Relaxed surfaces of HfTi2 (P6/mmm)

Miller indices refer to the conventional cell with roughly a = 4.8 Å, c = 3.0 Å. A slab's termination, or an adsorbate's site, needn't be the most stable one. Unless it was free, the lattice is the bulk crystal's, which may come from another functional.

A (10-11) slab (4 Hf and 8 Ti atoms), relaxed in r2SCAN:
12
Lattice="4.738 0 0 2.369 5.056 0 0 0 22.9915" pbc="T T F"
Ti 4.738 4.846 7.625
Hf 4.738 1.671 7.976
Ti 2.369 3.665 8.369
Ti 2.369 1.49 9.887
Hf 4.738 3.398 10.3
Ti 4.738 0.343 10.675
Ti 2.369 3.232 12.317
Hf 2.369 0.176 12.692
Ti 4.738 2.083 13.105
Ti 2.369 4.965 14.623
Hf 2.369 1.903 15.017
Ti 4.738 3.784 15.366

A (10-11) slab with Cl added as an adsorbate (1 Cl, 12 Hf and 24 Ti atoms, net moment 1.2 μB), relaxed in r2SCAN with the first 18 atoms held:
37
Lattice="7.107 5.056 0 -7.107 5.056 0 0 0 22.9915" pbc="T T F"
Ti -4.738 4.846 6.375
Ti 0 4.846 6.375
Ti 4.738 4.846 6.375
Hf 0 1.671 6.726
Hf -2.369 6.727 6.726
Hf 2.369 6.727 6.726
Ti -2.369 3.665 7.119
Ti 2.369 3.665 7.119
Ti 0 8.721 7.119
Ti -4.738 6.546 8.637
Ti 0 6.546 8.637
Ti 4.738 6.546 8.637
Hf -4.738 3.398 9.05
Hf 0 3.398 9.05
Hf 4.738 3.398 9.05
Ti 0 0.343 9.425
Ti -2.369 5.399 9.425
Ti 2.369 5.399 9.425
Ti -2.376 3.213 11.075
Ti 2.369 3.241 11.08
Ti 0.012 8.265 11.059
Hf -4.732 5.24 11.412
Hf 0.01 5.229 11.434
Hf 4.724 5.214 11.464
Ti -0.004 2.1 11.831
Ti -2.362 7.143 11.841
Ti 2.377 7.125 11.875
Ti 0.012 10.003 13.313
Ti -2.349 4.963 13.358
Ti 2.351 4.951 13.493
Hf -2.362 1.883 13.827
Hf 2.378 1.872 13.764
Hf -0.004 6.937 13.77
Ti -4.68 3.792 14.068
Ti 0.022 3.759 14.095
Ti 4.69 3.708 14.163
Cl 3.768 5.413 15.682

A (10-11) slab with Cl added as an adsorbate (1 Cl, 12 Hf and 24 Ti atoms, net moment 0.6 μB), relaxed in r2SCAN with the first 18 atoms held:
37
Lattice="7.107 5.056 0 -7.107 5.056 0 0 0 22.9915" pbc="T T F"
Ti -4.738 4.846 6.375
Ti 0 4.846 6.375
Ti 4.738 4.846 6.375
Hf 0 1.671 6.726
Hf -2.369 6.727 6.726
Hf 2.369 6.727 6.726
Ti -2.369 3.665 7.119
Ti 2.369 3.665 7.119
Ti 0 8.721 7.119
Ti -4.738 6.546 8.637
Ti 0 6.546 8.637
Ti 4.738 6.546 8.637
Hf -4.738 3.398 9.05
Hf 0 3.398 9.05
Hf 4.738 3.398 9.05
Ti 0 0.343 9.425
Ti -2.369 5.399 9.425
Ti 2.369 5.399 9.425
Ti -2.368 3.219 11.087
Ti 2.355 3.231 11.07
Ti 0.015 8.287 11.07
Hf -4.727 5.236 11.433
Hf -0.011 5.236 11.433
Hf 4.739 5.231 11.414
Ti -2.37 7.18 11.833
Ti 0 2.073 11.866
Ti 2.37 7.129 11.865
Ti -2.369 5 13.335
Ti 2.393 4.956 13.383
Ti -0.023 10.013 13.386
Hf -2.369 1.8 13.791
Hf 2.378 1.9 13.761
Hf -0.008 6.956 13.76
Ti -4.766 3.734 14.082
Ti 0.031 3.734 14.082
Ti 4.742 3.789 14.127
Cl -2.372 3.659 15.567

A (10-11) slab with OH added as an adsorbate (1 H, 12 Hf, 1 O and 24 Ti atoms, net moment 3 μB), relaxed in r2SCAN with the first 18 atoms held:
38
Lattice="7.107 5.056 0 -7.107 5.056 0 0 0 22.9915" pbc="T T F"
Ti -4.738 4.846 6.375
Ti 0 4.846 6.375
Ti 4.738 4.846 6.375
Hf 0 1.671 6.726
Hf -2.369 6.727 6.726
Hf 2.369 6.727 6.726
Ti -2.369 3.665 7.119
Ti 2.369 3.665 7.119
Ti 0 8.721 7.119
Ti -4.738 6.546 8.637
Ti 0 6.546 8.637
Ti 4.738 6.546 8.637
Hf -4.738 3.398 9.05
Hf 0 3.398 9.05
Hf 4.738 3.398 9.05
Ti 0 0.343 9.425
Ti -2.369 5.399 9.425
Ti 2.369 5.399 9.425
Ti -2.375 3.225 11.08
Ti 2.366 3.237 11.084
Ti 0.008 8.261 11.061
Hf -4.737 5.246 11.416
Hf 0.003 5.224 11.44
Hf 4.734 5.221 11.443
Ti -0.009 2.108 11.843
Ti -2.364 7.135 11.848
Ti 2.373 7.139 11.867
Ti 0.024 9.994 13.311
Ti -2.362 4.961 13.376
Ti 2.354 4.965 13.483
Hf -2.393 1.848 13.841
Hf 2.382 1.887 13.766
Hf -0.015 6.931 13.789
Ti 4.697 3.737 14.146
Ti -4.676 3.784 14.066
Ti -0.051 3.762 14.105
O 3.842 5.362 15.099
H 3.447 5.425 15.975
